Relaxed crystal structures

ZnSnO3 (R-3), relaxed in r2SCAN+U:
{"group": "R-3", "cell": {"a": 5.3, "c": 14.058}, "sites": [["Zn", "6c", 0, 0, 0.1352], ["Sn", "6c", 0, 0, 0.3503], ["O", "18f", 0.0074, 0.3061, 0.2519]]}
